Relaxed surfaces of AgAlMg6Sn8B16O48 (R-3)

Miller indices refer to the conventional cell with roughly a = 9.4 Å, c = 30.1 Å. A slab's termination, or an adsorbate's site, needn't be the most stable one. Unless it was free, the lattice is the bulk crystal's, which may come from another functional.

A (10-14) slab (2 Ag, 2 Al, 32 B, 12 Mg, 96 O and 16 Sn atoms), relaxed in r2SCAN with the first 78 atoms held:
160
Lattice="9.4384 0 0 0 14.8196 0 0 0 24.6038" pbc="T T F"
O 4.062 6.752 10.083
O 8.749 6.837 10.067
O 5.443 10.527 10.104
O 8.781 14.139 10.148
O 4.026 14.242 10.132
O 5.406 3.016 10.191
O 0.707 2.975 10.367
B 4.722 7.704 10.832
B 0 0.236 10.946
Mg 2.36 5.803 10.936
Mg 7.079 5.803 10.936
B 0 7.704 10.883
O 1.376 7.712 10.873
O 6.11 7.698 10.901
Sn 2.347 9.542 10.91
Sn 7.079 9.526 10.895
O 3.338 11.364 10.876
B 4.719 11.369 10.927
O 8.059 11.367 10.901
B 9.419 11.367 10.894
Mg 2.36 13.213 10.936
Mg 7.079 13.213 10.936
O 1.381 0.241 10.997
B 4.738 0.238 10.979
O 6.098 0.239 10.972
Sn 2.372 2.063 10.963
Sn 7.079 2.079 10.978
O 3.343 3.894 11
B 4.719 3.901 10.99
O 8.048 3.908 10.972
B 9.435 3.902 11.041
O 4.012 8.631 11.505
O 8.752 8.59 11.682
O 0.693 12.183 11.741
O 5.377 12.286 11.725
O 8.715 1.079 11.769
O 5.409 4.768 11.806
O 0.658 4.854 11.79
O 4.066 1.1 11.865
O 6.477 9.969 12.739
O 1.67 9.81 12.847
O 1.687 2.345 12.912
O 3.061 6.036 12.933
O 7.826 6.07 12.91
O 3.066 13.515 12.881
O 7.729 13.478 12.934
O 6.316 2.302 12.973
B 2.327 10.746 13.635
B 7.108 10.75 13.639
O 3.668 10.87 13.569
Mg 0 1.399 13.706
Al 4.719 1.399 13.706
O 3.775 3.134 13.74
B 2.37 3.206 13.713
B 7.049 3.23 13.735
O 8.422 3.256 13.664
Sn 0 5.093 13.717
Sn 4.706 5.069 13.733
O 0.954 6.907 13.682
Mg 0 8.808 13.706
Ag 4.719 8.808 13.706
O 8.484 10.71 13.73
Sn 0 12.523 13.695
Sn 4.732 12.548 13.679
O 1.016 14.361 13.748
B 2.389 14.386 13.676
B 7.068 14.411 13.699
O 5.663 14.483 13.672
O 5.77 6.747 13.843
B 2.33 6.867 13.773
B 7.111 6.87 13.776
O 3.122 0.495 14.438
O 7.752 0.452 14.499
O 1.71 4.139 14.477
O 6.373 4.102 14.531
O 1.612 11.547 14.502
O 6.377 11.581 14.479
O 7.768 7.807 14.565
O 1.331 5.552 6.816
O 7.925 7.501 7.295
O 6.305 11.141 7.326
O 6.243 3.665 7.439
O 3.162 7.642 7.366
O 7.856 14.749 7.386
O 3.191 14.788 7.37
O 1.477 11.067 7.496
O 3.571 4.931 7.735
B 2.225 5.327 7.821
Ag 0.035 2.825 7.891
O 1.055 0.736 8.028
O 5.714 0.763 8.022
B 6.944 4.612 8.029
O 8.325 4.731 7.99
B 7.217 8.365 8.039
O 3.66 12.033 7.964
B 7.027 11.96 8.04
B 2.428 0.809 8.125
Sn 9.428 6.433 8.104
O 5.822 8.351 8.066
O 0.989 8.509 8.056
B 2.394 8.486 8.104
O 8.473 11.93 8.089
B 2.26 11.989 8.079
B 7.103 0.777 8.176
Sn 4.684 6.58 8.185
Mg 4.801 10.22 8.194
Mg 4.809 2.701 8.252
Al 0.118 10.201 8.324
Sn 4.687 13.82 8.257
Sn 9.388 13.852 8.265
O 6.313 5.611 8.851
O 7.896 9.328 8.855
O 6.424 12.948 8.888
O 1.673 12.965 8.912
O 3.018 1.78 8.959
O 3.049 9.343 8.973
O 7.672 1.599 9.103
O 1.679 5.61 9.077
O 0.665 10.5 10.063
O 2.974 7.681 14.631
O 5.325 1.614 15.51
O 4.008 12.919 15.599
O 8.726 12.878 15.628
O 0.679 1.619 15.708
O 4.045 5.301 15.706
O 8.74 5.377 15.664
O 0.689 8.995 15.851
O 5.402 8.924 16.217
Sn 2.375 0.72 16.351
Sn 7.087 0.774 16.374
Mg 2.276 4.398 16.444
Mg 2.28 11.766 16.431
Mg 7.011 11.761 16.425
B 4.743 2.504 16.507
Mg 6.979 4.365 16.46
B 9.377 6.257 16.55
Sn 2.41 8.09 16.473
Sn 7.137 8.057 16.473
B 4.649 13.783 16.479
O 6.039 13.835 16.536
B 9.358 13.766 16.495
O 3.341 2.515 16.573
O 8.081 2.539 16.583
B 0.064 2.573 16.584
B 4.651 6.223 16.582
O 1.318 6.289 16.618
B 0.043 9.999 16.646
O 1.319 13.785 16.57
O 6.039 6.242 16.678
O 3.332 9.925 16.738
O 8.065 9.908 16.657
B 4.762 10.024 16.799
O 0.699 10.965 17.247
O 3.915 14.644 17.249
O 5.556 3.212 17.252
O 0.76 3.45 17.259
O 8.627 7.076 17.349
O 5.372 11.097 17.261
O 8.619 14.631 17.252
O 3.854 7.014 17.363
